Relaxed structures from a DFT study of an adatom of F on the S face on free-standing monolayer MoSSe (Janus 2H)

They can include metastable forms and reference structures, such as a clean host or a free molecule. Learned potentials proposed many of the starting structures, and made any amorphous part.

A slab (FMo36S36Se36, charge +2, net moment 1 μB), relaxed in r2SCAN+rVV10:
109
Lattice="19.4219 0 0 -9.7109 16.8198 0 0 0 19" pbc="T T F"
Se 9.709 1.873 7.334
Se 8.09 4.67 7.337
Se 11.329 4.67 7.337
Se -3.242 7.468 7.336
Se -0.002 7.464 7.343
Se 3.239 7.467 7.334
Se 6.478 7.471 7.334
Se 9.71 7.475 7.338
Se 12.941 7.471 7.335
Se -4.864 10.277 7.336
Se -1.623 10.275 7.325
Se 1.619 10.275 7.324
Se 4.861 10.276 7.334
Se -3.247 13.085 7.344
Se -0.002 13.083 7.324
Se 3.243 13.085 7.342
Se -1.624 15.89 7.335
Se 1.62 15.89 7.334
Se 3.213 1.854 7.449
Se 6.46 1.872 7.36
Se 12.959 1.872 7.36
Se 16.206 1.855 7.449
Se -1.618 4.653 7.392
Se 1.614 4.654 7.391
Se 4.852 4.657 7.36
Se 14.567 4.658 7.361
Se 8.102 10.285 7.361
Se 11.318 10.286 7.362
Se -6.49 13.091 7.394
Se 6.486 13.091 7.39
Se -4.873 15.889 7.392
Se 4.87 15.89 7.39
Se 9.711 13.105 7.451
Se -0.001 1.776 7.66
Se -8.173 15.929 7.662
Se 8.17 15.929 7.658
Mo 9.709 0.001 9.025
Mo 8.096 2.804 9.034
Mo 11.323 2.805 9.034
Mo 6.477 5.608 9.035
Mo 9.709 5.604 9.029
Mo 12.942 5.608 9.035
Mo -1.622 8.414 9.024
Mo 1.62 8.414 9.023
Mo 4.856 8.406 9.025
Mo 8.091 8.402 9.035
Mo 11.328 8.403 9.036
Mo 14.562 8.406 9.027
Mo -3.235 11.207 9.025
Mo -0.002 11.211 9.014
Mo 3.232 11.206 9.023
Mo -1.613 14.014 9.024
Mo 1.61 14.015 9.023
Mo 6.495 -0.001 9.052
Mo 4.869 2.81 9.083
Mo 14.549 2.81 9.082
Mo -0.002 5.629 9.069
Mo 3.247 5.624 9.051
Mo 16.172 5.624 9.052
Mo 6.461 11.192 9.051
Mo 9.709 11.193 9.084
Mo 12.958 11.192 9.054
Mo -4.836 14.002 9.07
Mo 4.832 14.002 9.067
Mo 3.213 16.818 9.051
Mo -1.661 2.88 9.17
Mo 1.658 2.881 9.168
Mo -8.046 13.94 9.171
Mo 8.043 13.939 9.168
Mo -6.386 16.814 9.169
Mo 6.383 16.815 9.167
Mo 9.707 16.817 9.605
S 9.71 1.867 10.549
S 8.097 4.674 10.549
S 11.321 4.674 10.549
S 6.472 7.474 10.549
S 9.709 7.465 10.55
S 12.947 7.473 10.55
S -1.614 10.28 10.539
S 1.612 10.28 10.538
S -0.001 13.074 10.538
S 6.506 1.872 10.574
S 12.912 1.871 10.573
S 4.875 4.698 10.574
S 14.544 4.697 10.574
S -1.649 4.778 10.626
S 1.646 4.778 10.625
S -3.244 7.499 10.553
S -0.001 7.512 10.558
S 3.242 7.498 10.552
S 8.077 10.245 10.574
S 11.341 10.245 10.576
S -4.838 10.259 10.554
S 4.835 10.259 10.552
S -6.397 13.001 10.627
S 6.393 13.001 10.624
S -3.205 13.061 10.558
S 3.202 13.061 10.556
S -4.749 15.855 10.625
S -1.595 15.877 10.552
S 1.592 15.877 10.552
S 4.746 15.855 10.624
S 3.296 1.902 10.668
S 16.122 1.902 10.668
S 0.001 2.177 10.692
S 9.708 13.01 10.669
S -7.825 15.731 10.694
S 7.819 15.727 10.691
F 9.702 16.815 11.676

A slab (FMo36S36Se36, charge +2, net moment 1 μB), relaxed in r2SCAN+rVV10:
109
Lattice="19.4219 0 0 -9.7109 16.8198 0 0 0 19" pbc="T T F"
Se 0.007 1.883 7.186
Se 3.239 1.869 7.193
Se 6.475 1.87 7.189
Se 9.71 1.87 7.189
Se 12.946 1.869 7.193
Se 16.178 1.883 7.186
Se -1.618 4.674 7.193
Se 1.623 4.676 7.19
Se 4.858 4.671 7.189
Se 8.093 4.671 7.189
Se 11.327 4.671 7.189
Se 14.562 4.676 7.19
Se -3.238 7.475 7.192
Se 0.001 7.475 7.192
Se 3.238 7.474 7.191
Se 6.475 7.473 7.189
Se 9.71 7.473 7.189
Se 12.947 7.474 7.191
Se -4.856 10.277 7.193
Se -1.618 10.278 7.195
Se 1.619 10.277 7.192
Se 4.853 10.272 7.19
Se 8.093 10.276 7.193
Se 11.331 10.272 7.19
Se -6.472 13.08 7.193
Se -3.236 13.082 7.192
Se -0.001 13.082 7.192
Se 3.235 13.08 7.192
Se 6.464 13.068 7.186
Se 9.721 13.068 7.186
Se -8.076 15.883 7.186
Se -4.849 15.886 7.19
Se -1.618 15.886 7.191
Se 1.612 15.886 7.19
Se 4.839 15.883 7.186
Se 8.093 15.885 7.235
Mo 0.053 0.03 8.889
Mo 6.476 0.003 8.883
Mo 9.709 0.002 8.883
Mo 16.132 0.03 8.889
Mo -1.618 2.802 8.884
Mo 1.621 2.812 8.885
Mo 4.859 2.804 8.883
Mo 8.092 2.804 8.882
Mo 11.326 2.804 8.883
Mo 14.564 2.811 8.885
Mo 0.003 5.606 8.884
Mo 3.241 5.606 8.883
Mo 6.475 5.605 8.882
Mo 9.71 5.605 8.883
Mo 12.944 5.606 8.883
Mo 16.182 5.605 8.884
Mo -1.618 8.407 8.886
Mo 1.621 8.408 8.885
Mo 4.858 8.406 8.883
Mo 8.092 8.406 8.884
Mo 11.328 8.406 8.883
Mo 14.564 8.408 8.885
Mo -3.239 11.213 8.886
Mo 0.002 11.213 8.886
Mo 3.239 11.21 8.884
Mo 6.467 11.206 8.885
Mo 9.718 11.206 8.885
Mo 12.946 11.21 8.884
Mo -8.093 14.017 8.884
Mo -4.854 14.019 8.884
Mo -1.619 14.018 8.885
Mo 1.617 14.018 8.884
Mo 4.856 14.016 8.883
Mo 8.092 13.955 8.889
Mo -6.465 16.816 8.885
Mo 3.228 16.816 8.885
S 8.093 15.885 10.218
S 0.01 1.893 10.414
S 3.243 1.871 10.404
S 6.476 1.87 10.401
S 9.709 1.87 10.402
S 12.942 1.871 10.404
S 16.175 1.893 10.413
S -1.618 4.672 10.402
S 1.624 4.678 10.405
S 4.858 4.672 10.401
S 8.093 4.671 10.4
S 11.327 4.671 10.402
S 14.562 4.678 10.405
S -3.238 7.473 10.402
S 0.002 7.473 10.402
S 3.24 7.473 10.401
S 6.475 7.472 10.402
S 9.71 7.472 10.402
S 12.945 7.473 10.401
S -4.858 10.278 10.402
S -1.619 10.278 10.401
S 1.621 10.277 10.402
S 4.852 10.271 10.405
S 8.093 10.272 10.404
S 11.332 10.271 10.405
S -6.473 13.081 10.402
S -3.238 13.083 10.402
S 0.001 13.083 10.402
S 3.236 13.081 10.402
S 6.458 13.061 10.413
S 9.727 13.061 10.413
S -8.066 15.881 10.414
S -4.847 15.886 10.405
S -1.619 15.888 10.401
S 1.61 15.885 10.405
S 4.829 15.881 10.413
F 8.092 15.883 11.814

A slab (FMo36S36Se36, charge +1), relaxed in r2SCAN+rVV10:
109
Lattice="19.4219 0 0 -9.7109 16.8198 0 0 0 19" pbc="T T F"
Se 0.007 1.884 7.186
Se 3.241 1.87 7.189
Se 6.476 1.871 7.181
Se 9.71 1.871 7.181
Se 12.945 1.87 7.189
Se 16.178 1.884 7.186
Se -1.618 4.675 7.187
Se 1.624 4.677 7.183
Se 4.859 4.672 7.181
Se 8.093 4.672 7.181
Se 11.327 4.672 7.182
Se 14.562 4.677 7.184
Se -3.237 7.476 7.181
Se 0.001 7.476 7.18
Se 3.239 7.475 7.181
Se 6.476 7.473 7.182
Se 9.71 7.473 7.183
Se 12.947 7.475 7.182
Se -4.855 10.277 7.181
Se -1.618 10.278 7.18
Se 1.619 10.277 7.18
Se 4.854 10.272 7.184
Se 8.093 10.275 7.191
Se 11.332 10.272 7.185
Se -6.471 13.08 7.188
Se -3.236 13.082 7.181
Se 0 13.082 7.18
Se 3.235 13.08 7.187
Se 6.465 13.068 7.186
Se 9.722 13.068 7.187
Se -8.075 15.883 7.186
Se -4.848 15.886 7.184
Se -1.618 15.886 7.18
Se 1.612 15.886 7.183
Se 4.839 15.883 7.186
Se 8.093 15.885 7.233
Mo 0.053 0.03 8.889
Mo 6.478 0.003 8.874
Mo 9.708 0.002 8.874
Mo 16.133 0.03 8.889
Mo -1.618 2.805 8.881
Mo 1.622 2.814 8.88
Mo 4.861 2.805 8.875
Mo 8.093 2.804 8.873
Mo 11.325 2.805 8.876
Mo 14.563 2.814 8.881
Mo -3.24 5.609 8.875
Mo 0.004 5.609 8.875
Mo 3.242 5.608 8.874
Mo 6.476 5.606 8.873
Mo 9.71 5.606 8.874
Mo 12.944 5.608 8.875
Mo -4.856 8.409 8.873
Mo -1.618 8.409 8.872
Mo 1.62 8.409 8.872
Mo 4.857 8.405 8.875
Mo 8.093 8.405 8.877
Mo 11.329 8.405 8.875
Mo -6.473 11.209 8.876
Mo -3.237 11.213 8.872
Mo 0.001 11.213 8.872
Mo 3.237 11.208 8.875
Mo 6.467 11.205 8.882
Mo 9.72 11.205 8.882
Mo -8.09 14.015 8.882
Mo -4.851 14.017 8.875
Mo -1.618 14.017 8.872
Mo 1.615 14.017 8.875
Mo 4.854 14.015 8.881
Mo 8.093 13.956 8.889
Mo -6.462 16.817 8.88
Mo 3.226 16.817 8.881
S 8.093 15.885 10.217
S 0.012 1.897 10.411
S 3.247 1.874 10.401
S 6.478 1.871 10.398
S 9.708 1.871 10.398
S 12.939 1.874 10.402
S 16.174 1.897 10.412
S -1.618 4.68 10.399
S 1.625 4.683 10.4
S 4.86 4.673 10.398
S 8.093 4.672 10.397
S 11.326 4.673 10.399
S 14.561 4.683 10.401
S -3.237 7.478 10.397
S 0.001 7.478 10.397
S 3.238 7.475 10.397
S 6.475 7.471 10.399
S 9.711 7.471 10.4
S 12.948 7.475 10.398
S -4.853 10.277 10.398
S -1.618 10.278 10.395
S 1.617 10.277 10.397
S 4.849 10.267 10.401
S 8.093 10.268 10.403
S 11.337 10.268 10.402
S -6.467 13.078 10.399
S -3.234 13.081 10.397
S -0.002 13.081 10.396
S 3.231 13.078 10.399
S 6.456 13.058 10.412
S 9.73 13.058 10.412
S -8.062 15.881 10.412
S -4.842 15.885 10.4
S -1.618 15.886 10.397
S 1.606 15.884 10.401
S 4.826 15.881 10.411
F 8.095 15.884 11.82

A slab (FMo36S36Se36, net moment 1 μB), relaxed in r2SCAN+rVV10:
109
Lattice="19.4219 0 0 -9.7109 16.8198 0 0 0 19" pbc="T T F"
Se 0 1.868 7.073
Se 3.235 1.869 7.067
Se 6.473 1.87 7.061
Se 9.711 1.869 7.059
Se 12.95 1.869 7.062
Se 16.186 1.868 7.068
Se -1.617 4.669 7.068
Se 1.619 4.67 7.069
Se 4.855 4.672 7.064
Se 8.092 4.673 7.061
Se 11.329 4.673 7.059
Se 14.568 4.674 7.062
Se -3.235 7.474 7.063
Se 0.002 7.474 7.065
Se 3.238 7.475 7.066
Se 6.474 7.476 7.064
Se 9.71 7.476 7.061
Se 12.949 7.476 7.06
Se -4.853 10.278 7.06
Se -1.616 10.277 7.063
Se 1.621 10.278 7.065
Se 4.857 10.28 7.067
Se 8.092 10.28 7.065
Se 11.331 10.278 7.06
Se -6.472 13.082 7.062
Se -3.235 13.081 7.061
Se 0.002 13.081 7.062
Se 3.24 13.082 7.067
Se 6.475 13.084 7.071
Se 9.714 13.081 7.065
Se -8.091 15.884 7.066
Se -4.854 15.884 7.061
Se -1.618 15.885 7.06
Se 1.619 15.884 7.061
Se 4.858 15.886 7.068
Se 8.097 15.883 7.064
Mo 6.476 0 8.751
Mo 9.711 0 8.75
Mo 12.942 0.001 8.754
Mo 16.186 0.001 8.756
Mo -1.618 2.803 8.763
Mo 1.62 2.803 8.762
Mo 4.857 2.803 8.755
Mo 8.093 2.803 8.751
Mo 11.329 2.804 8.75
Mo 14.563 2.809 8.755
Mo -3.237 5.607 8.755
Mo 0.001 5.606 8.758
Mo 3.238 5.606 8.757
Mo 6.475 5.606 8.753
Mo 9.711 5.607 8.75
Mo 12.948 5.608 8.751
Mo -4.855 8.41 8.751
Mo -1.617 8.409 8.754
Mo 1.619 8.41 8.756
Mo 4.857 8.41 8.756
Mo 8.093 8.41 8.754
Mo 11.331 8.409 8.75
Mo -6.472 11.212 8.751
Mo -3.236 11.213 8.752
Mo 0.001 11.213 8.754
Mo 3.238 11.213 8.757
Mo 6.475 11.213 8.76
Mo 9.715 11.209 8.754
Mo -8.089 14.015 8.755
Mo -4.853 14.015 8.752
Mo -1.618 14.016 8.751
Mo 1.619 14.017 8.754
Mo 4.856 14.017 8.761
Mo 8.101 14.016 8.765
Mo -9.705 16.813 8.766
Mo -6.468 16.818 8.755
S 8.125 15.866 10.249
S 0.002 1.873 10.287
S 3.242 1.867 10.281
S 6.476 1.868 10.275
S 9.711 1.869 10.273
S 12.944 1.871 10.275
S 16.179 1.879 10.282
S -1.619 4.675 10.281
S 1.62 4.674 10.282
S 4.858 4.672 10.278
S 8.094 4.671 10.274
S 11.329 4.673 10.273
S 14.564 4.677 10.277
S -3.237 7.476 10.276
S 0 7.476 10.279
S 3.238 7.476 10.279
S 6.476 7.474 10.278
S 9.713 7.475 10.274
S 12.948 7.476 10.274
S -4.854 10.278 10.275
S -1.618 10.279 10.276
S 1.618 10.279 10.279
S 4.856 10.278 10.281
S 8.096 10.277 10.279
S 11.334 10.275 10.275
S -6.47 13.079 10.277
S -3.235 13.081 10.275
S 0 13.082 10.276
S 3.235 13.082 10.28
S 6.472 13.079 10.285
S 9.721 13.07 10.28
S -8.077 15.882 10.281
S -4.849 15.883 10.276
S -1.618 15.885 10.274
S 1.614 15.886 10.276
S 4.844 15.886 10.281
F 8.666 15.549 11.941

A slab (FMo36S36Se36, net moment 1 μB), relaxed in r2SCAN+rVV10:
109
Lattice="19.4219 0 0 -9.7109 16.8198 0 0 0 19" pbc="T T F"
Se -0.007 1.871 7.073
Se 3.229 1.872 7.066
Se 6.467 1.873 7.06
Se 9.704 1.873 7.059
Se 12.942 1.872 7.061
Se 16.178 1.871 7.067
Se -1.623 4.672 7.067
Se 1.612 4.673 7.068
Se 4.848 4.676 7.063
Se 8.085 4.676 7.06
Se 11.323 4.676 7.058
Se 14.561 4.677 7.06
Se -3.24 7.478 7.061
Se -0.004 7.477 7.065
Se 3.232 7.478 7.065
Se 6.467 7.48 7.063
Se 9.704 7.48 7.06
Se 12.943 7.479 7.058
Se -4.859 10.281 7.059
Se -1.621 10.281 7.062
Se 1.615 10.281 7.065
Se 4.851 10.284 7.068
Se 8.085 10.284 7.065
Se 11.326 10.281 7.059
Se -6.478 13.085 7.061
Se -3.241 13.084 7.06
Se -0.003 13.084 7.062
Se 3.235 13.086 7.067
Se 6.469 13.087 7.072
Se 9.706 13.085 7.065
Se -8.097 15.887 7.066
Se -4.859 15.887 7.06
Se -1.624 15.888 7.059
Se 1.612 15.887 7.06
Se 4.85 15.89 7.067
Se 8.091 15.887 7.066
Mo 6.47 0.003 8.75
Mo 9.704 0.003 8.75
Mo 8.086 2.807 8.75
Mo 11.321 2.808 8.75
Mo 9.705 5.61 8.75
Mo 12.942 5.611 8.749
Mo 11.325 8.412 8.749
Mo 3.238 0.001 8.754
Mo 12.935 0.005 8.753
Mo 16.177 0.005 8.755
Mo 1.613 2.806 8.761
Mo 4.85 2.806 8.753
Mo 14.555 2.813 8.753
Mo 17.796 2.806 8.761
Mo -0.005 5.61 8.757
Mo 3.232 5.609 8.756
Mo 6.468 5.61 8.753
Mo 16.179 5.61 8.753
Mo -1.623 8.413 8.753
Mo 1.614 8.413 8.756
Mo 4.85 8.413 8.756
Mo 8.087 8.413 8.753
Mo 14.562 8.413 8.75
Mo -3.241 11.216 8.751
Mo -0.005 11.216 8.753
Mo 3.232 11.216 8.757
Mo 6.469 11.217 8.76
Mo 9.71 11.212 8.753
Mo 12.945 11.215 8.75
Mo -8.094 14.017 8.754
Mo -4.858 14.018 8.751
Mo -1.623 14.019 8.75
Mo 1.612 14.02 8.754
Mo 4.849 14.022 8.761
Mo 8.095 14.019 8.766
Mo -9.711 16.816 8.767
S -0.006 1.876 10.286
S 3.235 1.87 10.279
S 6.47 1.871 10.274
S 9.704 1.873 10.273
S 12.937 1.875 10.275
S 16.171 1.882 10.281
S -1.626 4.678 10.28
S 1.614 4.677 10.281
S 4.852 4.675 10.277
S 8.088 4.675 10.273
S 11.323 4.677 10.272
S 14.557 4.68 10.276
S -3.243 7.479 10.275
S -0.006 7.48 10.278
S 3.232 7.478 10.279
S 6.47 7.478 10.277
S 9.707 7.478 10.273
S 12.943 7.479 10.273
S -4.859 10.281 10.273
S -1.624 10.282 10.275
S 1.612 10.282 10.278
S 4.849 10.28 10.281
S 8.091 10.28 10.279
S 11.329 10.278 10.275
S -6.475 13.082 10.275
S -3.241 13.084 10.274
S -0.006 13.085 10.275
S 3.228 13.086 10.28
S 6.465 13.083 10.286
S 9.716 13.073 10.279
S -8.082 15.885 10.279
S -4.855 15.886 10.275
S -1.624 15.889 10.273
S 1.607 15.889 10.276
S 4.837 15.891 10.281
S 8.12 15.869 10.254
F 8.673 15.542 11.942

A slab (FMo36S36Se36, charge +1), relaxed in HSE06:
109
Lattice="19.289 0 0 -9.6445 16.7047 0 0 0 19" pbc="T T F"
Se 0.007 1.869 7.203
Se 3.217 1.858 7.203
Se 6.431 1.858 7.193
Se 9.644 1.858 7.192
Se 12.858 1.858 7.202
Se 16.067 1.871 7.202
Se -1.608 4.642 7.201
Se 1.611 4.646 7.196
Se 4.824 4.64 7.193
Se 8.037 4.64 7.191
Se 11.25 4.64 7.192
Se 14.462 4.646 7.195
Se -3.215 7.425 7.192
Se 0 7.425 7.193
Se 3.215 7.424 7.193
Se 6.43 7.422 7.192
Se 9.643 7.422 7.192
Se 12.859 7.424 7.192
Se -4.821 10.208 7.192
Se -1.607 10.209 7.192
Se 1.607 10.208 7.193
Se 4.819 10.202 7.195
Se 8.037 10.205 7.201
Se 11.255 10.201 7.194
Se -6.427 12.992 7.199
Se -3.214 12.993 7.192
Se 0 12.993 7.192
Se 3.213 12.992 7.2
Se 6.421 12.979 7.2
Se 9.655 12.977 7.2
Se -8.022 15.776 7.203
Se -4.815 15.777 7.196
Se -1.607 15.778 7.192
Se 1.601 15.778 7.195
Se 4.808 15.776 7.202
Se 8.037 15.776 7.262
Mo 0.056 0.031 8.901
Mo 6.433 0.003 8.877
Mo 9.641 0.003 8.877
Mo 16.02 0.032 8.901
Mo -1.607 2.786 8.888
Mo 1.611 2.797 8.886
Mo 4.827 2.787 8.88
Mo 8.037 2.785 8.876
Mo 11.248 2.787 8.879
Mo 14.464 2.798 8.885
Mo -3.219 5.572 8.879
Mo 0.003 5.572 8.879
Mo 3.219 5.57 8.878
Mo 6.431 5.568 8.876
Mo 9.643 5.567 8.875
Mo 12.855 5.571 8.877
Mo 4.823 8.348 8.877
Mo 8.037 8.346 8.878
Mo 11.252 8.348 8.877
Mo -4.822 8.352 8.875
Mo -1.608 8.352 8.875
Mo 1.607 8.353 8.876
Mo -6.428 11.132 8.878
Mo -3.215 11.137 8.875
Mo 0 11.137 8.876
Mo 3.213 11.132 8.879
Mo 6.42 11.127 8.884
Mo 9.655 11.126 8.884
Mo -8.035 13.918 8.887
Mo -4.817 13.921 8.879
Mo -1.607 13.921 8.876
Mo 1.603 13.922 8.879
Mo 4.822 13.92 8.887
Mo 8.039 13.854 8.898
Mo -6.417 16.701 8.886
Mo 3.203 16.701 8.885
S 8.039 15.773 10.226
S 0.015 1.89 10.412
S 3.225 1.862 10.399
S 6.434 1.858 10.394
S 9.641 1.859 10.394
S 12.849 1.863 10.397
S 16.06 1.891 10.412
S -1.608 4.649 10.396
S 4.826 4.643 10.394
S 8.037 4.64 10.392
S 11.248 4.643 10.394
S 1.614 4.654 10.398
S 14.46 4.654 10.398
S -3.215 7.428 10.393
S 0 7.428 10.394
S 3.215 7.425 10.393
S 6.43 7.42 10.394
S 9.644 7.42 10.393
S 12.859 7.425 10.393
S -4.82 10.207 10.393
S -1.608 10.209 10.391
S 1.605 10.207 10.393
S 4.814 10.197 10.397
S 8.037 10.195 10.397
S 11.26 10.196 10.397
S -6.421 12.987 10.396
S -3.211 12.991 10.393
S -0.002 12.992 10.394
S 3.208 12.989 10.395
S 6.409 12.962 10.411
S 9.668 12.961 10.411
S -7.999 15.771 10.411
S -4.807 15.776 10.397
S -1.607 15.777 10.393
S 1.593 15.776 10.398
S 4.786 15.772 10.411
F 8.042 15.769 11.809

A slab (FMo36S36Se36, net moment 1 μB), relaxed in HSE06:
109
Lattice="19.289 0 0 -9.6445 16.7047 0 0 0 19" pbc="T T F"
Se -0.002 1.852 7.096
Se 3.211 1.856 7.084
Se 6.427 1.857 7.077
Se 9.643 1.857 7.075
Se 12.859 1.856 7.078
Se 16.074 1.856 7.085
Se -1.606 4.636 7.085
Se 1.607 4.637 7.086
Se 4.82 4.64 7.08
Se 8.035 4.641 7.076
Se 11.251 4.641 7.075
Se 14.467 4.642 7.077
Se -3.213 7.423 7.078
Se 0.002 7.422 7.082
Se 3.215 7.424 7.083
Se 6.428 7.426 7.08
Se 9.643 7.426 7.077
Se 12.86 7.425 7.075
Se -4.821 10.208 7.076
Se -1.605 10.207 7.078
Se 1.61 10.208 7.082
Se 4.824 10.211 7.086
Se 8.035 10.212 7.084
Se 11.253 10.208 7.077
Se -6.429 12.992 7.079
Se -3.213 12.991 7.076
Se 0.002 12.991 7.078
Se 3.219 12.993 7.086
Se 6.432 12.996 7.096
Se 9.644 12.994 7.088
Se -8.039 15.776 7.088
Se -4.821 15.775 7.077
Se -1.608 15.776 7.075
Se 1.606 15.775 7.077
Se 4.822 15.776 7.085
Se 8.042 15.773 7.097
Mo 6.431 -0.001 8.758
Mo 9.643 0 8.758
Mo 12.852 0.001 8.762
Mo 16.067 0.004 8.764
Mo -1.61 2.785 8.773
Mo 1.608 2.784 8.772
Mo 4.822 2.784 8.762
Mo 8.036 2.784 8.758
Mo 11.249 2.786 8.757
Mo 14.462 2.79 8.762
Mo -3.216 5.569 8.762
Mo 0 5.568 8.767
Mo 3.215 5.568 8.765
Mo 6.429 5.568 8.761
Mo 9.644 5.569 8.758
Mo 12.858 5.57 8.758
Mo -4.822 8.352 8.759
Mo -1.607 8.352 8.762
Mo 1.608 8.352 8.765
Mo 4.823 8.352 8.765
Mo 8.037 8.352 8.763
Mo 11.253 8.351 8.758
Mo -6.427 11.135 8.76
Mo -3.213 11.136 8.759
Mo 0.001 11.136 8.762
Mo 3.215 11.136 8.767
Mo 6.43 11.137 8.772
Mo 9.65 11.131 8.765
Mo -8.031 13.917 8.767
Mo -4.819 13.919 8.76
Mo -1.607 13.92 8.759
Mo 1.606 13.921 8.763
Mo 4.82 13.922 8.774
Mo 8.047 13.918 8.786
Mo -9.638 16.698 8.786
Mo -6.423 16.703 8.764
S 0 1.865 10.292
S 3.22 1.854 10.282
S 6.431 1.855 10.275
S 9.643 1.857 10.273
S 12.853 1.86 10.275
S 16.064 1.868 10.284
S -1.61 4.645 10.283
S 1.609 4.643 10.283
S 4.824 4.64 10.279
S 8.038 4.64 10.274
S 11.25 4.641 10.273
S 14.462 4.645 10.277
S -3.216 7.425 10.277
S -0.001 7.426 10.28
S 3.215 7.424 10.281
S 6.431 7.423 10.279
S 9.646 7.423 10.275
S 12.86 7.424 10.274
S -4.82 10.207 10.275
S -1.608 10.208 10.277
S 1.606 10.208 10.28
S 4.821 10.206 10.284
S 8.041 10.205 10.283
S 11.258 10.203 10.277
S -6.423 12.989 10.279
S -3.212 12.991 10.275
S -0.002 12.993 10.277
S 3.209 12.992 10.283
S 6.422 12.988 10.292
S 9.66 12.975 10.286
S -8.015 15.772 10.285
S -4.815 15.774 10.277
S -1.607 15.777 10.274
S 1.601 15.778 10.277
S 4.807 15.78 10.284
S 8.071 15.757 10.276
F 8.633 15.434 11.925

A slab (FMo36S36Se36, charge -1), relaxed in r2SCAN+rVV10:
109
Lattice="19.4219 0 0 -9.7109 16.8198 0 0 0 19" pbc="T T F"
Se 0.001 1.868 7.073
Se 3.234 1.871 7.069
Se 6.473 1.868 7.076
Se 9.712 1.867 7.079
Se 12.95 1.868 7.077
Se 16.19 1.871 7.07
Se -1.617 4.672 7.079
Se 1.617 4.672 7.079
Se 4.855 4.673 7.078
Se 8.092 4.672 7.079
Se 11.331 4.673 7.08
Se 14.569 4.673 7.078
Se -3.236 7.476 7.08
Se 0 7.476 7.081
Se 3.237 7.476 7.081
Se 6.472 7.476 7.079
Se 9.711 7.477 7.078
Se 12.95 7.476 7.079
Se -4.856 10.28 7.079
Se -1.618 10.278 7.081
Se 1.619 10.278 7.081
Se 4.855 10.28 7.08
Se 8.088 10.28 7.071
Se 11.332 10.281 7.07
Se -6.475 13.082 7.074
Se -3.238 13.08 7.079
Se 0.001 13.08 7.08
Se 3.239 13.08 7.08
Se 6.475 13.082 7.074
Se 9.711 13.089 7.063
Se -8.099 15.881 7.062
Se -4.856 15.88 7.069
Se -1.618 15.883 7.077
Se 1.619 15.883 7.078
Se 4.857 15.88 7.071
Se 8.099 15.881 7.063
Mo 9.71 11.224 8.748
Mo -6.484 16.814 8.747
Mo 6.484 16.814 8.748
Mo -1.616 2.801 8.766
Mo 1.618 2.801 8.765
Mo 4.853 2.802 8.762
Mo 8.092 2.802 8.767
Mo 11.331 2.802 8.768
Mo 14.57 2.802 8.764
Mo -3.235 5.607 8.769
Mo 0.001 5.607 8.77
Mo 3.236 5.606 8.769
Mo 6.473 5.607 8.769
Mo 9.711 5.607 8.768
Mo 12.95 5.608 8.769
Mo -4.855 8.411 8.769
Mo -1.618 8.41 8.771
Mo 1.618 8.41 8.771
Mo 4.856 8.411 8.77
Mo 8.092 8.412 8.765
Mo 11.33 8.413 8.764
Mo -6.476 11.215 8.766
Mo -3.237 11.213 8.77
Mo 0 11.212 8.771
Mo 3.237 11.213 8.771
Mo 6.476 11.215 8.767
Mo -4.858 14.016 8.765
Mo -1.619 14.015 8.768
Mo 1.62 14.015 8.769
Mo 4.859 14.016 8.767
Mo 8.102 14.022 8.764
Mo 11.32 14.022 8.764
Mo -3.239 16.818 8.762
Mo 0.001 16.817 8.768
Mo 3.24 16.817 8.764
Mo 9.712 16.81 8.763
S 0.001 1.858 10.287
S 3.231 1.856 10.283
S 6.47 1.866 10.286
S 9.711 1.867 10.29
S 12.953 1.866 10.287
S 16.192 1.857 10.284
S -1.617 4.669 10.291
S 1.618 4.668 10.29
S 4.854 4.668 10.29
S 8.092 4.672 10.29
S 11.331 4.672 10.291
S 14.569 4.669 10.291
S -3.237 7.475 10.293
S 0 7.475 10.294
S 3.237 7.475 10.292
S 6.476 7.478 10.291
S 9.711 7.48 10.288
S 12.946 7.479 10.291
S -4.859 10.282 10.291
S -1.619 10.279 10.293
S 1.619 10.279 10.294
S 4.859 10.281 10.292
S 8.1 10.29 10.286
S 11.321 10.291 10.285
S -6.483 13.087 10.287
S -3.241 13.083 10.29
S 0 13.082 10.292
S 3.241 13.083 10.292
S 6.484 13.087 10.288
S 9.711 13.105 10.298
S -8.11 15.876 10.295
S -4.869 15.886 10.283
S -1.622 15.885 10.289
S 1.623 15.885 10.29
S 4.87 15.886 10.284
S 8.111 15.875 10.295
F 9.724 14.947 11.938
